Relaxed structures: Pbam Ti9Se2(100) on P21/m HfS3(001)

1 cell of Ti9Se2(100) on 3 of HfS3(001), with [001] along [010]; the film is strained by +3.5% and −0.6% in the plane and −1.6% along its normal. The learned potential PET-MAD placed the film on the substrate, for up to three pairs of terminations. DFT then relaxed up to 6 Å on each side of the interface, with the rest of the substrate held and the rest of the film rigid, and the same atoms of each slab alone.

The interface (18 Hf, 54 S, 8 Se and 36 Ti atoms), relaxed in r2SCAN+rVV10:
116
Lattice="3.5909 0 0 0 15.2871 0 0 0 51.2" pbc="T T F"
S 0.893 1.917 6.784
S 0.899 4.937 6.774
S 0.893 7.013 6.784
S 0.899 10.032 6.774
S 0.893 12.108 6.784
S 0.899 15.128 6.774
Hf 2.691 0.877 8.333
Hf 2.691 5.973 8.333
Hf 2.691 11.069 8.333
S 2.692 3.425 9.234
S 2.692 8.521 9.234
S 2.692 13.617 9.234
S 0.897 0.874 10.181
S 0.897 5.97 10.181
S 0.897 11.066 10.181
Hf 0.898 3.424 11.079
Hf 0.898 8.519 11.079
Hf 0.898 13.615 11.079
S 2.693 2.38 12.624
S 2.693 4.452 12.639
S 2.693 7.475 12.624
S 2.693 9.548 12.639
S 2.693 12.571 12.624
S 2.693 14.644 12.639
S 0.898 1.025 15.682
S 0.898 3.098 15.697
S 0.898 6.12 15.682
S 0.898 8.193 15.697
S 0.898 11.216 15.682
S 0.898 13.289 15.697
Hf 2.693 2.054 17.243
Hf 2.693 7.149 17.243
Hf 2.693 12.245 17.243
S 2.693 4.603 18.144
S 2.693 9.698 18.144
S 2.693 14.794 18.144
S 0.898 2.053 19.096
S 0.898 7.149 19.096
S 0.898 12.245 19.096
Hf 0.898 4.602 19.997
Hf 0.898 9.698 19.997
Hf 0.898 14.793 19.997
S 2.693 3.558 21.543
S 2.693 8.654 21.543
S 2.693 13.75 21.543
S 2.693 0.535 21.558
S 2.693 5.631 21.558
S 2.693 10.727 21.558
S 0.898 2.203 24.6
S 0.898 4.276 24.616
S 0.898 7.299 24.6
S 0.898 9.372 24.616
S 0.898 12.395 24.6
S 0.898 14.468 24.616
Hf 2.693 3.232 26.161
Hf 2.693 8.328 26.161
Hf 2.693 13.424 26.161
S 2.639 0.666 27.091
S 2.676 5.783 27.087
S 2.807 10.835 27.055
S 0.878 3.251 27.991
S 0.862 8.276 28.039
S 0.94 13.387 28.025
Hf 0.876 5.748 28.931
Hf 1.073 10.696 28.907
Hf 0.824 0.617 28.951
S 2.581 1.984 30.193
S 2.946 11.694 30.31
S 2.648 6.649 30.516
S 0.718 4.385 31.042
S 1.757 9.27 30.995
S 0.677 14.071 31.136
Ti 2.471 0.17 31.599
Ti 0.684 2.328 32.02
Ti 0.174 10.313 32.335
Ti 2.364 12.807 32.344
Ti 2.476 4.895 32.56
Ti 2.326 7.927 32.796
Ti 0.614 14.93 33.544
Se 0.603 6.34 33.878
Ti 2.425 1.785 34.108
Se 0.532 12.332 34.163
Ti 2.285 10.53 34.61
Ti 0.618 3.823 34.695
Ti 0.525 8.558 35.324
Ti 2.364 13.79 35.487
Ti 0.597 0.944 35.938
Ti 2.373 6.209 35.878
Ti 2.378 2.947 36.675
Ti 0.546 11.488 36.68
Se 0.569 4.747 37.242
Ti 2.365 9.398 37.335
Se 0.57 14.038 37.424
Ti 2.365 0.509 38.038
Ti 0.57 7.252 38.003
Ti 0.572 2.59 38.826
Ti 2.367 12.615 38.776
Ti 2.367 4.972 39.237
Ti 0.573 10.241 39.186
Ti 2.365 8.172 39.963
Ti 0.568 14.985 39.976
Se 0.569 6.376 40.559
Se 0.57 12.453 40.695
Ti 2.365 1.785 40.782
Ti 2.366 10.7 41.349
Ti 0.569 3.88 41.406
Ti 0.57 8.606 42.032
Ti 2.363 13.902 41.972
Ti 0.566 0.932 42.558
Ti 2.364 6.284 42.55
Ti 0.568 11.503 43.245
Ti 2.362 3.073 43.34
Ti 2.363 9.301 43.744
Se 0.565 4.875 43.943
Se 0.565 14 43.852
Ti 0.568 7.383 44.482

The strained slab of Pbam Ti9Se2(100) alone (8 Se and 36 Ti atoms), relaxed in r2SCAN+rVV10:
44
Lattice="3.5909 0 0 0 15.2871 0 0 0 26.88" pbc="T T F"
Ti 2.362 0.41 6.863
Ti 0.567 2.364 7.703
Ti 2.363 12.818 7.821
Ti 0.568 10.362 8.013
Ti 2.362 4.542 8.32
Ti 2.362 8.213 8.718
Ti 0.567 14.858 8.738
Se 0.567 6.306 9.25
Ti 2.362 1.574 9.42
Se 0.568 12.415 9.626
Ti 2.363 10.587 10.068
Ti 0.567 3.778 10.161
Ti 0.567 8.509 10.836
Ti 2.363 13.776 10.947
Ti 0.567 0.891 11.323
Ti 2.362 6.154 11.367
Ti 2.363 2.888 12.128
Ti 0.568 11.479 12.14
Se 0.567 4.705 12.698
Ti 2.363 9.356 12.791
Se 0.567 13.996 12.88
Ti 2.363 0.467 13.493
Ti 0.567 7.21 13.459
Ti 2.365 12.572 14.232
Ti 0.57 2.548 14.282
Ti 0.571 10.199 14.642
Ti 2.365 4.93 14.692
Ti 2.363 8.13 15.419
Ti 0.566 14.943 15.432
Se 0.567 6.334 16.015
Ti 2.363 1.743 16.238
Se 0.568 12.411 16.151
Ti 2.364 10.658 16.805
Ti 0.566 3.838 16.861
Ti 2.361 13.86 17.428
Ti 0.568 8.564 17.488
Ti 0.564 0.89 18.014
Ti 2.362 6.242 18.006
Ti 0.565 11.461 18.701
Ti 2.359 3.031 18.796
Ti 2.361 9.259 19.2
Se 0.563 13.958 19.308
Se 0.562 4.833 19.399
Ti 0.566 7.341 19.938

The interface (18 Hf, 54 S, 8 Se and 36 Ti atoms), relaxed in r2SCAN+rVV10:
116
Lattice="3.5909 0 0 0 15.2871 0 0 0 51.2" pbc="T T F"
S 0.893 1.917 6.646
S 0.899 4.937 6.636
S 0.893 7.013 6.646
S 0.899 10.032 6.636
S 0.893 12.108 6.646
S 0.899 15.128 6.636
Hf 2.691 0.877 8.195
Hf 2.691 5.973 8.195
Hf 2.691 11.069 8.195
S 2.692 3.425 9.096
S 2.692 8.521 9.096
S 2.692 13.617 9.096
S 0.897 0.874 10.044
S 0.897 5.97 10.044
S 0.897 11.066 10.044
Hf 0.898 3.424 10.941
Hf 0.898 8.519 10.941
Hf 0.898 13.615 10.941
S 2.693 2.38 12.486
S 2.693 4.452 12.502
S 2.693 7.475 12.486
S 2.693 9.548 12.502
S 2.693 12.571 12.486
S 2.693 14.644 12.502
S 0.898 1.025 15.544
S 0.898 6.12 15.544
S 0.898 11.216 15.544
S 0.898 3.098 15.559
S 0.898 8.193 15.559
S 0.898 13.289 15.559
Hf 2.693 2.054 17.105
Hf 2.693 7.149 17.105
Hf 2.693 12.245 17.105
S 2.693 4.603 18.006
S 2.693 9.698 18.006
S 2.693 14.794 18.006
S 0.898 2.053 18.958
S 0.898 7.149 18.958
S 0.898 12.245 18.958
Hf 0.898 4.602 19.859
Hf 0.898 9.698 19.859
Hf 0.898 14.793 19.859
S 2.693 0.535 21.42
S 2.693 3.558 21.405
S 2.693 5.631 21.42
S 2.693 8.654 21.405
S 2.693 10.727 21.42
S 2.693 13.75 21.405
S 0.898 2.203 24.463
S 0.898 4.276 24.478
S 0.898 7.299 24.463
S 0.898 9.372 24.478
S 0.898 12.395 24.463
S 0.898 14.468 24.478
Hf 2.693 3.232 26.023
Hf 2.693 8.328 26.023
Hf 2.693 13.424 26.023
S 2.694 10.844 26.931
S 2.694 0.709 26.989
S 2.694 5.753 26.964
S 0.898 3.235 27.866
S 0.898 8.262 27.866
S 0.898 13.495 27.864
Hf 0.899 0.783 28.829
Hf 0.898 5.685 28.818
Hf 0.899 10.757 28.806
S 2.694 12.236 29.927
S 2.694 9.476 30.248
S 2.694 2.182 30.299
S 2.694 6.744 30.331
S 2.694 4.531 30.385
S 2.694 14.987 30.768
Ti 0.899 13.311 31.111
Ti 0.899 1.119 31.857
Ti 2.695 11.07 31.983
Ti 2.695 8.066 32.278
Se 0.899 3.418 33.075
Ti 2.695 14.239 33.089
Ti 2.695 5.328 33.163
Se 0.9 9.639 33.179
Ti 0.9 12.21 33.763
Ti 2.695 2.125 34.445
Ti 0.9 7.301 34.378
Ti 0.9 15.036 34.942
Ti 2.695 9.749 35.051
Ti 0.899 4.514 35.506
Ti 2.695 13.043 35.691
Se 0.9 11.235 36.287
Se 0.899 2.001 36.395
Ti 2.695 6.645 36.364
Ti 2.696 0.192 37.026
Ti 0.901 8.737 36.991
Ti 2.694 3.376 37.759
Ti 0.899 13.399 37.815
Ti 0.897 5.747 38.174
Ti 2.695 11.018 38.228
Ti 0.902 1.089 38.995
Ti 2.696 7.836 38.957
Se 0.899 9.623 39.548
Se 0.899 3.552 39.704
Ti 2.695 14.226 39.733
Ti 2.695 5.355 40.237
Ti 0.898 12.114 40.385
Ti 0.901 7.434 41.042
Ti 2.694 2.146 41.091
Ti 2.695 9.755 41.52
Ti 0.901 15.093 41.571
Ti 0.898 4.539 42.158
Ti 2.691 12.978 42.398
Ti 2.695 6.561 42.872
Se 0.895 11.154 42.946
Se 0.897 2.063 43.15
Ti 2.693 0.249 43.499
Ti 0.895 8.64 43.521
Ti 2.69 3.873 43.981
Ti 0.892 5.946 44.685

The strained slab of Pbam Ti9Se2(100) alone (8 Se and 36 Ti atoms), relaxed in r2SCAN+rVV10:
44
Lattice="3.5909 0 0 0 15.2871 0 0 0 26.88" pbc="T T F"
Ti 0.901 13.607 6.677
Ti 2.696 11.575 7.367
Ti 0.901 1.002 7.849
Ti 2.697 7.94 7.898
Se 0.901 9.744 8.304
Se 0.901 3.536 8.474
Ti 2.697 14.25 8.515
Ti 2.696 5.389 9.043
Ti 0.901 12.179 9.244
Ti 2.696 2.136 9.855
Ti 0.901 7.514 9.855
Ti 0.901 15.14 10.329
Ti 2.697 9.822 10.361
Ti 0.9 4.524 11.042
Ti 2.697 13.071 11.125
Ti 2.696 6.598 11.681
Se 0.901 11.25 11.723
Se 0.901 2.019 11.863
Ti 0.903 8.766 12.438
Ti 2.697 0.221 12.472
Ti 2.696 3.404 13.206
Ti 0.901 13.428 13.261
Ti 0.899 5.776 13.621
Ti 2.697 11.046 13.675
Ti 0.904 1.117 14.441
Ti 2.697 7.865 14.404
Se 0.9 9.651 14.994
Se 0.9 3.581 15.15
Ti 2.697 14.254 15.179
Ti 2.696 5.383 15.684
Ti 0.9 12.143 15.831
Ti 2.696 2.174 16.538
Ti 0.902 7.462 16.488
Ti 2.697 9.784 16.966
Ti 0.903 15.121 17.017
Ti 0.9 4.567 17.605
Ti 2.693 13.007 17.845
Ti 2.696 6.59 18.319
Se 0.897 11.183 18.392
Se 0.899 2.092 18.597
Ti 2.695 0.277 18.946
Ti 0.897 8.668 18.968
Ti 2.692 3.901 19.428
Ti 0.894 5.974 20.131
